Relaxed crystal structures

Li15Au4 (I-43d), relaxed in r2SCAN:
{"group": "I-43d", "cell": {"a": 10.76}, "sites": [["Li", "12a", 0.375, 0, 0.25], ["Li", "48e", 0.0393, 0.3809, 0.1553], ["Au", "16c", 0.2056, 0.2056, 0.2056]]}

KLiAu (P4/nmm), relaxed in r2SCAN:
{"group": "P4/nmm", "origin": 2, "cell": {"a": 4.543, "c": 7.857}, "sites": [["Li", "2a", 0.75, 0.25, 0], ["Au", "2c", 0.25, 0.25, 0.1785], ["K", "2c", 0.25, 0.25, 0.6569]]}

KLiAu (P4/nmm), relaxed in PBEsol:
{"group": "P4/nmm", "origin": 2, "cell": {"a": 4.528, "c": 7.713}, "sites": [["Li", "2a", 0.75, 0.25, 0], ["Au", "2c", 0.25, 0.25, 0.1774], ["K", "2c", 0.25, 0.25, 0.6565]]}

K6Li16Au7 (Fm-3m), relaxed in r2SCAN:
{"group": "Fm-3m", "cell": {"a": 13.676}, "sites": [["Au", "4b", 0.5, 0.5, 0.5], ["Au", "24d", 0, 0.25, 0.25], ["K", "24e", 0.2116, 0, 0], ["Li", "32f", 0.1757, 0.1757, 0.1757], ["Li", "32f", 0.3796, 0.3796, 0.3796]]}

Na6Li16Au7 (Fm-3m), relaxed in r2SCAN:
{"group": "Fm-3m", "cell": {"a": 12.991}, "sites": [["Au", "4b", 0.5, 0.5, 0.5], ["Au", "24d", 0, 0.25, 0.25], ["Na", "24e", 0.2093, 0, 0], ["Li", "32f", 0.1687, 0.1687, 0.1687], ["Li", "32f", 0.3809, 0.3809, 0.3809]]}

Li7Au2 (P-3m1), relaxed in r2SCAN:
{"group": "P-3m1", "cell": {"a": 4.457, "c": 8.16}, "sites": [["Au", "2d", "1/3", "2/3", 0.2319], ["Li", "1a", 0, 0, 0], ["Li", "2c", 0, 0, 0.3195], ["Li", "2d", "1/3", "2/3", 0.5669], ["Li", "2d", "1/3", "2/3", 0.895]]}

K2Li4Au3 (I4/mmm), relaxed in r2SCAN:
{"group": "I4/mmm", "cell": {"a": 4.436, "c": 22.186}, "sites": [["Au", "2a", 0, 0, 0], ["Au", "4e", 0, 0, 0.3646], ["K", "4e", 0, 0, 0.1922], ["Li", "8g", 0, 0.5, 0.0659]]}

Li2Au (Fm-3m), relaxed in r2SCAN:
{"group": "Fm-3m", "cell": {"a": 6.106}, "sites": [["Au", "4a", 0, 0, 0], ["Li", "8c", 0.25, 0.25, 0.25]]}
